Relaxed structures from a DFT study of gaseous Mg(SiH3)Cl; name: chloro(silyl)magnesium

They can include metastable forms and fragments. An ion may have rearranged or come apart. Learned potentials proposed many of the starting structures.

The neutral form of Mg(SiH3)Cl (1 Cl, 3 H, 1 Mg and 1 Si atoms, singlet), relaxed in ωB97X-D3(BJ):
6
pbc="F F F"
Mg 0.581 -0.773 1.284
Si -0.335 0.447 -0.742
H -0.459 1.913 -0.508
H 0.533 0.278 -1.941
H -1.69 -0.039 -1.126
Cl 1.37 -1.826 3.032

The cation of Mg(SiH3)Cl (1 Cl, 3 H, 1 Mg and 1 Si atoms, charge +1, doublet), relaxed in ωB97X-D3(BJ):
6
pbc="F F F"
Mg 0.663 -1.207 1.181
Si -0.457 0.843 -0.836
H -0.043 2.075 -0.14
H 0.299 0.443 -2.036
H -1.877 0.454 -0.756
Cl 1.416 -2.607 2.588

The anion of Mg(SiH3)Cl (1 Cl, 3 H, 1 Mg and 1 Si atoms, charge -1, doublet), relaxed in ωB97X-D3(BJ):
6
pbc="F F F"
Mg 1.242 -0.1 1.506
Si -0.23 0.414 -0.63
H -1.297 1.462 -0.419
H 0.516 0.989 -1.809
H -1.018 -0.699 -1.277
Cl 0.788 -2.067 2.628
